Relaxed structures: Imma BaAg2(011) on P63/mmc Ru(0001)

3 cells of BaAg2(011) on 14 of Ru(0001), with [3-11] along [01-10]; the film is strained by +3.6% and −0.7% in the plane and −1.3% along its normal. The learned potential PET-MAD placed the film on the substrate, for up to three pairs of terminations. DFT then relaxed up to 6 Å on each side of the interface, with the rest of the substrate held and the rest of the film rigid, and the same atoms of each slab alone.

The strained slab of Imma BaAg2(011) alone (24 Ag and 12 Ba atoms), relaxed in r2SCAN+rVV10:
36
Lattice="-8.0975 -4.6751 0 2.6992 -9.3502 0 0 0 22.4" pbc="T T F"
Ba -2.458 -11.274 6.674
Ba -6.955 -6.599 6.674
Ba -0.659 -6.6 6.672
Ag -5.487 -12.707 7.035
Ag -3.688 -8.032 7.037
Ag -1.889 -3.356 7.034
Ag -5.648 -9.947 7.639
Ag 0.652 -9.948 7.642
Ag -3.844 -5.274 7.647
Ag -1.679 -8.9 8.941
Ag -6.178 -4.224 8.941
Ag 0.119 -4.224 8.94
Ag -3.573 -10.838 9.912
Ag -1.778 -6.161 9.907
Ag 0.024 -1.486 9.91
Ba -4.837 -7.581 10.028
Ba 1.462 -7.577 10.027
Ba -3.035 -2.903 10.028
Ba -1.775 -8.893 12.361
Ba -6.273 -4.218 12.361
Ba 0.025 -4.218 12.361
Ag -4.861 -10.3 12.481
Ag -3.062 -5.625 12.481
Ag -1.262 -0.95 12.481
Ag -4.941 -7.568 13.452
Ag 1.357 -7.568 13.452
Ag -3.142 -2.893 13.452
Ag -2.796 -11.191 14.716
Ag -7.295 -6.516 14.716
Ag -0.997 -6.516 14.716
Ag -4.714 -13.12 15.344
Ag -2.914 -8.445 15.344
Ag -1.115 -3.77 15.344
Ba -5.966 -9.866 15.754
Ba 0.331 -9.866 15.754
Ba -4.167 -5.191 15.754
